Relaxed crystal structures

Zr3CuGa3 (C2/m), relaxed in r2SCAN:
{"group": "C2/m", "cell": {"a": 10.112, "b": 4.011, "c": 13.223, "beta": 109.68}, "sites": [["Zr", "4i", 0.0255, 0, 0.3771], ["Zr", "4i", 0.1055, 0, 0.9217], ["Zr", "4i", 0.2406, 0, 0.2248], ["Cu", "4i", 0.2615, 0, 0.6068], ["Ga", "4i", 0.3659, 0, 0.4548], ["Ga", "4i", 0.3836, 0, 0.9255], ["Ga", "4i", 0.4732, 0, 0.7684]]}

Zr3CuGa3 (Cmcm), relaxed in r2SCAN:
{"group": "Cmcm", "cell": {"a": 3.724, "b": 10.226, "c": 13.235}, "sites": [["Zr", "8f", 0, 0.2995, 0.0991], ["Zr", "4c", 0, 0.9998, 0.25], ["Ga", "8f", 0, 0.5822, 0.0971], ["Ga", "4c", 0, 0.7286, 0.25], ["Cu", "4a", 0, 0, 0]]}
